Relaxed structures: C2/m CuAl(11-2) on I-42d CuAlSe2(101)

2 cells of CuAl(11-2) on 3 of CuAlSe2(101), with [111] along [1-3-1]; the film is strained by −2.0% and −2.1% in the plane and +1.6% along its normal. The learned potential PET-MAD placed the film on the substrate, for up to three pairs of terminations. DFT then relaxed up to 6 Å on each side of the interface, with the rest of the substrate held and the rest of the film rigid, and the same atoms of each slab alone.

The interface (80 Al, 80 Cu and 60 Se atoms), relaxed in r2SCAN+rVV10:
220
Lattice="8.3629 6.1718 0 -8.3629 6.1718 0 0 0 50.4" pbc="T T F"
Se -6.954 5.327 6.777
Se -1.379 5.327 6.777
Se 4.197 5.327 6.777
Se 1.351 2.928 7.737
Se -1.437 9.099 7.737
Se 4.138 9.099 7.737
Al -6.021 7.01 8.024
Al -0.446 7.01 8.024
Al 5.13 7.01 8.024
Al -2.78 4.652 8.525
Al 2.795 4.652 8.525
Al 0.007 10.823 8.525
Se -4.081 6.588 9.28
Se 1.495 6.588 9.28
Se 7.07 6.588 9.28
Cu 0.175 2.303 9.72
Cu -2.612 8.474 9.72
Cu 2.963 8.474 9.72
Se -1.405 4.068 10.433
Se 4.17 4.068 10.433
Se 1.383 10.24 10.433
Cu -5.617 5.962 11.009
Cu -0.042 5.962 11.009
Cu 5.533 5.962 11.009
Se 1.403 1.677 11.705
Se -1.385 7.849 11.705
Se 4.191 7.849 11.705
Al -2.788 3.53 12.301
Al 2.788 3.53 12.301
Al 0 9.701 12.301
Se -4.17 5.387 12.923
Se 1.405 5.387 12.923
Se 6.98 5.387 12.923
Al 0 1.073 13.545
Al -2.788 7.245 13.545
Al 2.788 7.245 13.545
Se -1.394 2.926 14.156
Se -4.181 9.098 14.156
Se 1.394 9.098 14.156
Cu -5.575 4.789 14.789
Cu 0 4.789 14.789
Cu 5.575 4.789 14.789
Se -6.981 6.646 15.41
Se -1.405 6.646 15.41
Se 4.17 6.646 15.41
Cu -2.788 2.333 16.032
Cu 2.788 2.333 16.032
Cu 0 8.504 16.032
Se -4.181 4.195 16.664
Se 1.394 4.195 16.664
Se -1.394 10.367 16.664
Al -2.788 6.048 17.276
Al 2.788 6.048 17.276
Al 0 12.22 17.276
Se -1.382 1.734 17.897
Se -4.17 7.906 17.897
Se 1.405 7.906 17.897
Al 0 3.592 18.519
Al -2.788 9.763 18.519
Al 2.788 9.763 18.519
Se -6.969 5.444 19.131
Se -1.394 5.444 19.131
Se 4.181 5.444 19.131
Cu -5.575 7.307 19.763
Cu 0 7.307 19.763
Cu 5.575 7.307 19.763
Se 1.382 2.993 20.384
Se -1.405 9.165 20.384
Se 4.17 9.165 20.384
Cu -2.788 4.851 21.006
Cu 2.788 4.851 21.006
Cu 0 11.023 21.006
Se -4.181 6.714 21.638
Se 1.394 6.714 21.638
Se 6.969 6.714 21.638
Al 0 2.394 22.25
Al -2.788 8.566 22.25
Al 2.788 8.566 22.25
Se -1.382 4.252 22.871
Se 4.193 4.252 22.871
Se 1.405 10.424 22.871
Al -5.575 6.11 23.493
Al 0 6.11 23.493
Al 5.575 6.11 23.493
Se 1.394 1.791 24.105
Se -1.394 7.962 24.105
Se 4.181 7.962 24.105
Cu -2.788 3.654 24.737
Cu 2.788 3.654 24.737
Cu 0 9.825 24.737
Se -4.193 5.511 25.359
Se 1.382 5.511 25.359
Se 6.958 5.511 25.359
Cu 0.049 1.15 26.021
Cu -2.735 7.315 26.001
Cu 2.829 7.328 26.005
Se -4.094 9.248 26.459
Se 1.422 9.206 26.548
Se -1.372 3.029 26.565
Al -5.595 4.904 27.221
Al -0.011 4.897 27.222
Al 5.605 4.904 27.241
Se -1.433 6.695 27.916
Se 4.175 6.716 27.907
Se -6.936 6.761 27.935
Al 2.854 2.487 28.262
Al -0.054 8.626 28.345
Al -2.771 2.43 28.406
Se 1.433 4.253 29.036
Se -1.207 10.6 28.994
Se -4.146 4.286 29.06
Cu 3.025 6.111 29.995
Se -3.96 8.319 29.992
Cu -2.612 6.097 30.055
Se 1.289 7.919 30.161
Cu 0.619 0.467 30.271
Se -1.476 1.71 30.275
Cu 2.966 9.442 30.954
Cu 0.306 3.308 31.066
Cu -2.372 10.144 31.069
Al 3.908 4.771 31.949
Al -0.984 5.303 31.889
Cu 1.542 5.305 31.85
Cu -6.455 5.426 31.897
Al -5.206 7.427 31.902
Al -4.025 4.977 31.973
Cu 5.517 6.742 32.081
Al -0.459 11.454 32.19
Cu -2.655 6.941 32.349
Al 3.015 7.252 32.308
Cu 0.46 7.4 32.452
Cu 0.761 1.355 32.639
Al -1.428 2.682 32.748
Al -1.281 8.919 32.915
Cu 4.436 8.94 33.097
Al 1.971 3.408 33.193
Al 1.735 9.614 33.163
Cu -3.862 8.875 33.3
Cu 5.852 4.735 33.578
Cu -2.462 4.63 33.814
Cu 7.228 6.686 34.177
Al 1.394 5.913 34.273
Cu -1.112 6.618 34.269
Al -6.929 5.891 34.365
Al -3.585 6.666 34.635
Al 4.748 6.713 34.554
Cu 2.708 8.02 34.838
Cu -5.639 7.994 34.9
Al 0.269 2.196 35.029
Al 0.27 8.329 35.057
Cu -2.203 2.624 35.207
Cu -2.189 8.844 35.226
Al -4.299 3.962 35.282
Al 4.109 4.033 35.315
Al -0.812 10.902 35.612
Cu 1.639 3.99 35.723
Al -0.812 4.722 35.699
Cu 1.639 10.125 35.792
Cu -5.316 5.954 36.307
Cu 3.037 5.97 36.283
Al 6.864 7.147 36.848
Cu -3.947 7.937 36.833
Cu 4.407 7.926 36.838
Al -1.502 7.156 36.876
Al 1.964 1.764 37.289
Al 1.964 7.936 37.289
Cu -0.124 3.111 37.421
Cu -0.124 9.283 37.421
Al -2.567 3.512 37.587
Al -2.567 9.684 37.587
Cu -5.012 3.916 37.746
Cu 3.351 3.916 37.746
Al -7.097 5.263 37.884
Al 1.266 5.263 37.884
Cu -1.177 5.255 38.314
Al -3.654 6.024 38.279
Al 4.709 6.024 38.279
Cu -1.177 11.427 38.314
Cu 0.178 1.075 38.831
Cu 0.178 7.247 38.831
Cu 1.558 3.071 39.367
Al -4.337 8.454 39.444
Al 4.026 8.454 39.444
Cu 1.558 9.243 39.367
Al -0.89 3.037 39.854
Cu -2.976 4.396 39.95
Cu 5.387 4.396 39.95
Al -0.891 9.208 39.854
Al -5.411 4.784 40.166
Al 2.952 4.784 40.166
Cu 0.486 5.217 40.27
Cu 0.486 11.388 40.27
Al -1.575 6.57 40.436
Al 6.788 6.57 40.436
Al -6.539 7.29 40.796
Al 1.824 7.29 40.796
Cu -4.039 6.549 40.868
Cu 4.324 6.549 40.868
Cu -2.738 2.396 41.421
Cu -2.738 8.567 41.421
Al 1.165 3.587 41.93
Cu -1.305 4.363 41.9
Al 1.165 9.758 41.93
Cu -1.305 10.535 41.9
Al -3.677 4.441 42.505
Al 4.686 4.441 42.505
Cu -5.815 5.686 42.518
Cu 2.548 5.686 42.518
Cu -2.311 6.467 42.787
Cu 6.052 6.467 42.787
Al 0.134 5.917 42.903
Al 0.134 12.088 42.903
Al -0.869 2.222 43.011
Al -0.869 8.394 43.011
Al -4.412 7.747 43.107
Al 3.951 7.747 43.107
Cu 1.505 1.624 43.286
Cu 1.505 7.795 43.286
Cu 2.806 3.601 43.715
Cu 2.806 9.772 43.715

The strained slab of C2/m CuAl(11-2) alone (50 Al and 50 Cu atoms), relaxed in r2SCAN+rVV10:
100
Lattice="8.3629 6.1718 0 -8.3629 6.1718 0 0 0 25.6" pbc="T T F"
Cu -6.674 5.457 6.887
Cu 1.688 5.457 6.888
Al -5.296 7.343 7.145
Al 3.068 7.343 7.144
Al -4.36 4.821 7.161
Al 4.002 4.821 7.162
Al -0.678 5.329 7.209
Al -0.677 11.497 7.211
Cu -2.805 6.787 7.341
Cu 5.56 6.788 7.342
Cu 0.594 1.329 7.598
Cu 0.596 7.501 7.6
Al -1.415 2.68 7.688
Al -1.416 8.85 7.688
Al 1.807 3.414 8.051
Al 1.809 9.586 8.052
Cu -3.873 8.854 8.222
Cu 4.491 8.854 8.222
Cu -2.484 4.667 8.714
Cu 5.879 4.667 8.714
Al -6.982 5.892 9.336
Al 1.381 5.891 9.336
Cu -1.179 6.675 9.308
Cu 7.184 6.675 9.308
Al -3.645 6.663 9.672
Al 4.718 6.663 9.672
Cu -5.683 8.008 9.844
Cu 2.679 8.008 9.843
Al 0.232 2.231 9.984
Al 0.231 8.403 9.984
Cu -2.224 2.66 10.203
Cu -2.224 8.831 10.204
Al -4.33 3.993 10.272
Al 4.033 3.993 10.272
Al -0.848 4.742 10.682
Al -0.848 10.914 10.682
Cu 1.604 3.971 10.773
Cu 1.605 10.143 10.773
Cu -5.369 5.958 11.324
Cu 2.994 5.958 11.324
Cu -4.003 7.943 11.84
Cu 4.359 7.943 11.839
Al -1.539 7.174 11.879
Al 6.824 7.174 11.879
Al 1.912 1.772 12.289
Al 1.912 7.943 12.289
Cu -0.175 3.119 12.421
Cu -0.175 9.291 12.421
Al -2.619 3.519 12.587
Al -2.619 9.691 12.587
Cu -5.064 3.923 12.746
Cu 3.299 3.923 12.746
Al 1.214 5.27 12.884
Al 1.214 11.442 12.884
Cu -1.229 5.263 13.314
Al -3.706 6.031 13.279
Al 4.657 6.031 13.279
Cu -1.229 11.434 13.314
Cu 0.126 1.083 13.831
Cu 0.126 7.255 13.831
Cu 1.506 3.079 14.367
Al -4.389 8.462 14.444
Al 3.974 8.462 14.444
Cu 1.506 9.251 14.367
Al -0.942 3.044 14.854
Cu -3.028 4.403 14.95
Cu 5.335 4.403 14.95
Al -0.943 9.216 14.854
Al -5.463 4.791 15.166
Al 2.9 4.791 15.166
Cu 0.434 5.224 15.27
Cu 0.434 11.396 15.27
Al -1.627 6.578 15.436
Al 6.736 6.578 15.436
Al -6.591 7.298 15.796
Al 1.772 7.298 15.796
Cu -4.091 6.556 15.868
Cu 4.272 6.556 15.868
Cu -2.79 2.403 16.421
Cu -2.79 8.575 16.421
Al 1.113 3.594 16.93
Cu -1.357 4.371 16.9
Al 1.113 9.766 16.93
Cu -1.357 10.543 16.9
Al -3.729 4.448 17.505
Al 4.634 4.448 17.505
Cu -5.867 5.693 17.518
Cu 2.496 5.693 17.518
Cu -2.363 6.474 17.787
Cu 6 6.474 17.787
Al 0.082 5.924 17.903
Al 0.082 12.096 17.903
Al -0.921 2.229 18.011
Al -0.921 8.401 18.011
Al -4.464 7.754 18.107
Al 3.899 7.754 18.107
Cu 1.453 1.631 18.286
Cu 1.453 7.803 18.286
Cu 2.754 3.608 18.715
Cu 2.754 9.78 18.715

The interface (80 Al, 80 Cu and 60 Se atoms), relaxed in r2SCAN+rVV10:
220
Lattice="8.3629 6.1718 0 -8.3629 6.1718 0 0 0 50.4" pbc="T T F"
Se -6.954 5.327 6.8
Se -1.379 5.327 6.8
Se 4.197 5.327 6.8
Se 1.351 2.928 7.76
Se -1.437 9.099 7.76
Se 4.138 9.099 7.76
Al -6.021 7.01 8.047
Al -0.446 7.01 8.047
Al 5.13 7.01 8.047
Al -2.78 4.652 8.547
Al 2.795 4.652 8.547
Al 0.007 10.823 8.547
Se -4.081 6.588 9.302
Se 1.495 6.588 9.302
Se 7.07 6.588 9.302
Cu 0.175 2.303 9.742
Cu -2.612 8.474 9.742
Cu 2.963 8.474 9.742
Se -1.405 4.068 10.456
Se 4.17 4.068 10.456
Se 1.383 10.24 10.456
Cu -5.617 5.962 11.031
Cu -0.042 5.962 11.031
Cu 5.533 5.962 11.031
Se 1.403 1.677 11.728
Se -1.385 7.849 11.728
Se 4.191 7.849 11.728
Al -2.788 3.53 12.324
Al 2.788 3.53 12.324
Al 0 9.701 12.324
Se -4.17 5.387 12.946
Se 1.405 5.387 12.946
Se 6.98 5.387 12.946
Al 0 1.073 13.567
Al -2.788 7.245 13.567
Al 2.788 7.245 13.567
Se -1.394 2.926 14.179
Se -4.181 9.098 14.179
Se 1.394 9.098 14.179
Cu -5.575 4.789 14.811
Cu 0 4.789 14.811
Cu 5.575 4.789 14.811
Se -6.981 6.646 15.433
Se -1.405 6.646 15.433
Se 4.17 6.646 15.433
Cu -2.788 2.333 16.055
Cu 2.788 2.333 16.055
Cu 0 8.504 16.055
Se -4.181 4.195 16.686
Se 1.394 4.195 16.686
Se -1.394 10.367 16.686
Al -2.788 6.048 17.298
Al 2.788 6.048 17.298
Al 0 12.22 17.298
Se -1.382 1.734 17.92
Se -4.17 7.906 17.92
Se 1.405 7.906 17.92
Al 0 3.592 18.542
Al -2.788 9.763 18.542
Al 2.788 9.763 18.542
Se -6.969 5.444 19.153
Se -1.394 5.444 19.153
Se 4.181 5.444 19.153
Cu -5.575 7.307 19.785
Cu 0 7.307 19.785
Cu 5.575 7.307 19.785
Se 1.382 2.993 20.407
Se -1.405 9.165 20.407
Se 4.17 9.165 20.407
Cu -2.788 4.851 21.029
Cu 2.788 4.851 21.029
Cu 0 11.023 21.029
Se -4.181 6.714 21.661
Se 1.394 6.714 21.661
Se 6.969 6.714 21.661
Al 0 2.394 22.272
Al -2.788 8.566 22.272
Al 2.788 8.566 22.272
Se -1.382 4.252 22.894
Se 4.193 4.252 22.894
Se 1.405 10.424 22.894
Al -5.575 6.11 23.516
Al 0 6.11 23.516
Al 5.575 6.11 23.516
Se 1.394 1.791 24.127
Se -1.394 7.962 24.127
Se 4.181 7.962 24.127
Cu -2.788 3.654 24.759
Cu 2.788 3.654 24.759
Cu 0 9.825 24.759
Se -4.193 5.511 25.381
Se 1.382 5.511 25.381
Se 6.958 5.511 25.381
Cu 0.027 1.168 26.03
Cu -2.765 7.356 26.043
Cu 2.807 7.354 26.03
Se -1.371 3.05 26.592
Se -4.182 9.22 26.63
Se 1.394 9.242 26.563
Al -5.602 4.934 27.231
Al 0.033 4.898 27.251
Al 5.609 4.892 27.251
Se -1.388 6.695 27.924
Se 4.147 6.665 27.914
Se -7.004 6.745 27.965
Al -2.942 2.494 28.302
Al -0.002 8.599 28.418
Al 2.854 2.359 28.541
Se 1.458 4.285 29.099
Se -4.218 4.365 29.081
Se -1.306 10.55 29.116
Se 1.694 7.975 29.931
Cu -2.347 5.797 30.082
Cu -7.924 5.943 30.114
Se -3.851 8.078 30.151
Se -1.843 1.91 30.34
Cu 3.122 5.895 30.282
Cu 5.038 4.32 30.639
Cu -0.258 4.189 30.752
Cu 2.087 10.117 30.952
Cu 0.285 1.848 31.639
Cu 0.251 7.941 31.758
Al -2.441 3.944 32.028
Al 4.961 6.695 32.018
Cu -1.098 5.943 32.223
Cu 7.479 5.966 32.247
Al -3.509 6.717 32.207
Al -6.752 6.005 32.301
Al 1.386 5.868 32.442
Cu 3.562 4.706 32.558
Cu -4.749 4.634 32.735
Al -2.295 10.367 32.841
Al 2.124 2.634 33.022
Cu 0.156 10.041 32.959
Cu -0.07 3.816 33.143
Al 2.216 8.739 33.1
Al -1.358 7.928 33.552
Cu 4.655 8.72 33.558
Al -1.329 1.711 33.653
Cu -3.807 8.763 33.671
Cu 3.221 6.747 34.043
Cu -5.171 6.761 34.067
Cu 1.872 4.748 34.626
Cu 1.851 10.943 34.649
Al -0.679 5.529 34.723
Al -0.578 11.652 34.729
Al -4.059 4.757 35.09
Al 4.297 4.765 35.055
Cu -1.978 3.43 35.256
Cu -1.987 9.605 35.287
Al 0.471 2.989 35.398
Al 0.484 9.158 35.363
Cu 2.895 2.591 35.584
Cu 2.933 8.771 35.551
Al -3.398 7.41 35.712
Al 4.989 7.445 35.691
Al -6.792 6.67 36.096
Al 1.566 6.675 36.07
Cu -0.934 7.451 36.14
Cu -0.922 1.243 36.16
Cu -2.311 5.454 36.699
Cu 6.039 5.46 36.697
Cu -3.671 3.467 37.244
Cu 4.692 3.467 37.244
Al 2.217 4.237 37.276
Al 2.217 10.408 37.276
Al -1.232 3.476 37.678
Al -1.232 9.648 37.678
Cu 0.855 2.129 37.809
Cu 0.855 8.301 37.809
Al -5.064 7.9 37.975
Al 3.299 7.9 37.975
Cu -2.62 7.497 38.134
Cu 5.743 7.497 38.134
Al -0.534 6.149 38.272
Al 7.829 6.149 38.272
Al -3.978 5.389 38.667
Al 4.385 5.389 38.667
Cu -6.449 6.159 38.704
Cu 1.914 6.159 38.704
Cu 0.559 4.168 39.222
Cu 0.559 10.34 39.222
Cu -0.821 2.166 39.754
Al -3.285 2.952 39.836
Cu -0.821 8.338 39.754
Al -3.285 9.124 39.836
Al 1.61 2.209 40.262
Cu -4.658 7.024 40.317
Cu 3.705 7.024 40.317
Al 1.61 8.381 40.262
Al -2.209 6.619 40.537
Al 6.154 6.619 40.537
Cu -8.119 6.227 40.686
Cu 0.244 6.227 40.686
Al -6.072 4.859 40.852
Al 2.291 4.859 40.852
Al -1.063 4.12 41.168
Cu -3.605 4.875 41.213
Cu 4.758 4.875 41.213
Al -1.063 10.291 41.168
Cu 3.469 2.851 41.819
Cu 3.469 9.023 41.819
Cu -6.303 7.053 42.294
Cu 2.06 7.053 42.294
Al -0.621 1.625 42.446
Al -0.621 7.797 42.446
Al -3.859 7.028 42.822
Al 4.504 7.028 42.822
Cu -1.829 5.7 42.911
Cu 6.534 5.7 42.911
Cu -5.235 4.969 43.183
Cu 3.128 4.969 43.183
Al 1.564 3.032 43.336
Al -3.08 3.524 43.3
Al 0.629 5.523 43.317
Al 1.564 9.204 43.336
Al -3.08 9.696 43.3
Al 0.629 11.695 43.317
Cu -0.736 3.642 43.671
Cu -0.736 9.813 43.671

The strained slab of C2/m CuAl(11-2) alone (50 Al and 50 Cu atoms), relaxed in r2SCAN+rVV10:
100
Lattice="8.3629 6.1718 0 -8.3629 6.1718 0 0 0 25.6" pbc="T T F"
Cu 0.324 1.79 6.846
Cu 0.325 7.96 6.846
Cu -0.96 5.98 7.298
Cu 7.403 5.981 7.298
Al -6.873 5.947 7.457
Al 1.49 5.945 7.457
Al -3.334 6.611 7.501
Al 5.029 6.612 7.501
Al -2.345 4.102 7.602
Al -2.344 10.274 7.602
Cu -4.772 4.657 7.774
Cu 3.592 4.657 7.774
Al 2.219 2.627 8.045
Cu 0.084 3.88 8.036
Al 2.219 8.798 8.045
Cu 0.085 10.052 8.033
Al -1.31 1.794 8.624
Al -1.31 7.966 8.623
Cu -3.762 8.731 8.666
Cu 4.6 8.73 8.667
Cu -5.185 6.752 9.14
Cu 3.178 6.752 9.141
Cu 1.857 4.751 9.705
Cu 1.857 10.923 9.704
Al -0.662 5.497 9.761
Al -0.662 11.668 9.76
Al -4.044 4.759 10.14
Al 4.319 4.759 10.14
Cu -1.987 3.422 10.32
Cu -1.987 9.593 10.321
Al 0.479 2.973 10.392
Al 0.479 9.145 10.391
Cu 2.916 2.585 10.612
Cu 2.916 8.756 10.612
Al -3.358 7.405 10.725
Al 5.005 7.405 10.726
Al -6.8 6.657 11.135
Al 1.563 6.657 11.135
Cu -0.911 1.255 11.215
Cu -0.912 7.427 11.215
Cu -2.301 5.447 11.762
Cu 6.062 5.447 11.762
Cu -3.657 3.45 12.291
Al 2.231 4.22 12.323
Cu -3.657 9.622 12.291
Al 2.231 10.392 12.323
Al -1.218 3.46 12.725
Al -1.218 9.632 12.725
Cu 0.869 2.113 12.856
Cu 0.869 8.285 12.856
Al -5.05 7.884 13.022
Al 3.313 7.884 13.022
Cu -2.606 7.48 13.181
Cu 5.757 7.48 13.181
Al -0.52 6.133 13.319
Al 7.843 6.133 13.319
Al -3.964 5.372 13.714
Al 4.399 5.372 13.714
Cu -6.435 6.143 13.75
Cu 1.927 6.143 13.75
Cu 0.573 4.152 14.269
Cu 0.573 10.324 14.269
Cu -0.807 2.15 14.8
Cu -0.807 8.321 14.8
Al -3.271 2.936 14.883
Al -3.271 9.108 14.883
Al 1.624 2.193 15.309
Al 1.624 8.365 15.309
Cu -4.644 7.008 15.363
Cu 3.718 7.008 15.363
Al -2.195 6.603 15.583
Al 6.168 6.603 15.583
Cu -8.105 6.21 15.732
Cu 0.258 6.21 15.732
Al -6.059 4.842 15.898
Al 2.304 4.842 15.898
Al -1.049 4.104 16.214
Al -1.049 10.275 16.214
Cu -3.592 4.858 16.26
Cu 4.771 4.858 16.26
Cu 3.483 2.835 16.866
Cu 3.482 9.006 16.866
Cu -6.289 7.036 17.341
Cu 2.074 7.036 17.341
Al -0.607 1.609 17.493
Al -0.607 7.78 17.493
Al -3.845 7.012 17.868
Al 4.518 7.012 17.868
Cu -1.815 5.683 17.958
Cu 6.548 5.683 17.958
Cu -5.221 4.953 18.229
Cu 3.142 4.953 18.229
Al -3.066 3.508 18.346
Al -3.066 9.68 18.346
Al 1.577 3.016 18.383
Al 0.643 5.507 18.363
Al 1.577 9.187 18.383
Al 0.643 11.678 18.363
Cu -0.722 3.625 18.717
Cu -0.722 9.797 18.717

The interface (80 Al, 80 Cu and 60 Se atoms), relaxed in r2SCAN+rVV10:
220
Lattice="8.3629 6.1718 0 -8.3629 6.1718 0 0 0 50.4" pbc="T T F"
Se -6.954 5.327 6.761
Se -1.379 5.327 6.761
Se 4.197 5.327 6.761
Se 1.351 2.928 7.722
Se -1.437 9.099 7.722
Se 4.138 9.099 7.722
Al -6.021 7.01 8.008
Al -0.446 7.01 8.008
Al 5.13 7.01 8.008
Al -2.78 4.652 8.509
Al 2.795 4.652 8.509
Al 0.007 10.823 8.509
Se -4.081 6.588 9.264
Se 1.495 6.588 9.264
Se 7.07 6.588 9.264
Cu 0.175 2.303 9.704
Cu -2.612 8.474 9.704
Cu 2.963 8.474 9.704
Se -1.405 4.068 10.417
Se 4.17 4.068 10.417
Se 1.383 10.24 10.417
Cu -5.617 5.962 10.993
Cu -0.042 5.962 10.993
Cu 5.533 5.962 10.993
Se 1.403 1.677 11.689
Se -1.385 7.849 11.689
Se 4.191 7.849 11.689
Al -2.788 3.53 12.285
Al 2.788 3.53 12.285
Al 0 9.701 12.285
Se -4.17 5.387 12.907
Se 1.405 5.387 12.907
Se 6.98 5.387 12.907
Al 0 1.073 13.529
Al -2.788 7.245 13.529
Al 2.788 7.245 13.529
Se -1.394 2.926 14.141
Se -4.181 9.098 14.141
Se 1.394 9.098 14.141
Cu -5.575 4.789 14.773
Cu 0 4.789 14.773
Cu 5.575 4.789 14.773
Se -6.981 6.646 15.394
Se -1.405 6.646 15.394
Se 4.17 6.646 15.394
Cu -2.788 2.333 16.016
Cu 2.788 2.333 16.016
Cu 0 8.504 16.016
Se -4.181 4.195 16.648
Se 1.394 4.195 16.648
Se -1.394 10.367 16.648
Al -2.788 6.048 17.26
Al 2.788 6.048 17.26
Al 0 12.22 17.26
Se -1.382 1.734 17.881
Se -4.17 7.906 17.881
Se 1.405 7.906 17.881
Al 0 3.592 18.503
Al -2.788 9.763 18.503
Al 2.788 9.763 18.503
Se -6.969 5.444 19.115
Se -1.394 5.444 19.115
Se 4.181 5.444 19.115
Cu -5.575 7.307 19.747
Cu 0 7.307 19.747
Cu 5.575 7.307 19.747
Se 1.382 2.993 20.369
Se -1.405 9.165 20.369
Se 4.17 9.165 20.369
Cu -2.788 4.851 20.99
Cu 2.788 4.851 20.99
Cu 0 11.023 20.99
Se -4.181 6.714 21.622
Se 1.394 6.714 21.622
Se 6.969 6.714 21.622
Al 0 2.394 22.234
Al -2.788 8.566 22.234
Al 2.788 8.566 22.234
Se -1.382 4.252 22.856
Se 4.193 4.252 22.856
Se 1.405 10.424 22.856
Al -5.575 6.11 23.477
Al 0 6.11 23.477
Al 5.575 6.11 23.477
Se 1.394 1.791 24.089
Se -1.394 7.962 24.089
Se 4.181 7.962 24.089
Cu -2.788 3.654 24.721
Cu 2.788 3.654 24.721
Cu 0 9.825 24.721
Se -4.193 5.511 25.343
Se 1.382 5.511 25.343
Se 6.958 5.511 25.343
Cu -0.031 1.203 25.921
Cu -2.751 7.335 25.985
Cu 2.846 7.329 26.021
Se -4.148 9.22 26.533
Se -1.384 3.073 26.557
Se 1.4 9.201 26.574
Al -5.575 4.875 27.188
Al 0.01 4.909 27.212
Al 5.556 4.922 27.204
Se -6.984 6.729 27.738
Se 4.191 6.749 27.95
Se -1.35 6.782 27.867
Al 2.771 2.439 28.33
Al -2.719 2.433 28.442
Al 0.058 8.648 28.485
Se -4.136 4.292 29.032
Se 1.521 4.393 28.994
Se -1.462 10.427 29.096
Cu 8.104 6.263 29.349
Cu -2.934 6.409 29.565
Cu 2.964 6.17 30.057
Se -1.298 1.972 30.28
Se -4.692 7.785 30.325
Se 1.353 7.945 30.324
Cu -2.986 9.447 30.659
Cu 0.242 3.841 30.907
Cu 2.804 9.745 30.926
Cu -4.172 5.485 31.537
Cu 4.51 5.34 31.636
Cu -2.638 7.461 32.045
Cu 5.549 7.548 32.026
Cu -1.482 3.407 32.612
Al 0.906 8.902 32.596
Cu -1.508 9.618 32.626
Cu 2.353 4.808 32.848
Al -0.121 5.402 32.823
Al 0.959 2.76 32.946
Al -3.962 3.388 32.914
Al -0.069 11.453 32.949
Al 4.452 3.301 32.973
Cu -6.025 4.763 33.056
Cu -2.525 5.508 33.429
Al 3.71 6.856 33.438
Cu 5.929 5.572 33.553
Al -4.613 6.82 33.576
Al -1.169 1.449 34.006
Cu 1.291 6.862 34.011
Al -1.157 7.66 33.971
Cu -7.053 6.826 34.066
Cu 2.651 8.836 34.521
Cu 2.737 2.667 34.554
Al -1.797 3.885 35.089
Cu -4.338 4.647 35.094
Cu 4.03 4.684 35.062
Al -1.806 10.059 35.153
Al 1.556 4.68 35.366
Al 1.576 10.835 35.468
Cu -0.492 5.978 35.639
Cu 7.869 5.976 35.678
Al -2.932 6.389 35.81
Al 5.411 6.417 35.832
Cu -5.373 6.822 36.028
Cu 2.97 6.818 35.978
Al 0.892 1.994 36.099
Al 0.887 8.147 36.111
Al -4.008 8.93 36.516
Al 4.33 8.914 36.504
Cu -1.551 1.984 36.574
Cu -1.549 8.131 36.581
Cu -0.164 3.964 37.09
Cu -0.16 10.122 37.113
Al -4.693 5.172 37.689
Al 3.67 5.172 37.689
Cu -7.168 5.942 37.657
Cu 1.195 5.942 37.657
Al -1.244 5.932 38.091
Al 7.119 5.932 38.091
Cu -3.331 7.28 38.222
Cu 5.032 7.28 38.222
Al -5.775 7.68 38.389
Al 2.588 7.68 38.389
Cu 0.143 1.912 38.547
Cu 0.143 8.084 38.547
Al -1.942 3.259 38.685
Al -1.942 9.431 38.685
Cu -4.392 3.256 39.117
Cu 3.97 3.256 39.117
Al 1.49 4.035 39.069
Al 1.49 10.207 39.069
Cu -3.031 5.244 39.621
Cu 5.331 5.244 39.621
Cu -1.658 7.249 40.164
Cu 6.706 7.249 40.164
Al -7.582 6.451 40.267
Al 0.781 6.451 40.267
Cu 2.177 2.387 40.72
Al -4.087 7.212 40.671
Al 4.276 7.212 40.671
Cu 2.177 8.558 40.72
Al -0.278 2.828 40.92
Al -0.278 9 40.92
Cu -2.717 3.179 41.109
Cu -2.717 9.35 41.109
Al -4.751 4.555 41.268
Al 3.612 4.555 41.268
Cu 1.153 4.522 41.643
Cu 1.153 10.694 41.643
Al -1.603 5.352 41.699
Al 6.76 5.352 41.699
Cu -5.948 6.566 42.221
Cu 2.415 6.566 42.221
Cu -4.535 8.542 42.724
Cu 3.828 8.542 42.724
Al -1.787 1.615 42.901
Al -1.787 7.786 42.901
Al 1.376 2.393 43.233
Al 1.376 8.565 43.233
Cu -0.643 3.762 43.291
Cu -0.643 9.933 43.291
Al -7.97 6.009 43.492
Al 0.393 6.009 43.492
Al -3.912 6.344 43.547
Al 4.451 6.344 43.547
Cu -5.57 4.462 43.615
Cu 2.793 4.462 43.615
Al -3.031 3.931 43.715
Al -3.031 10.103 43.715
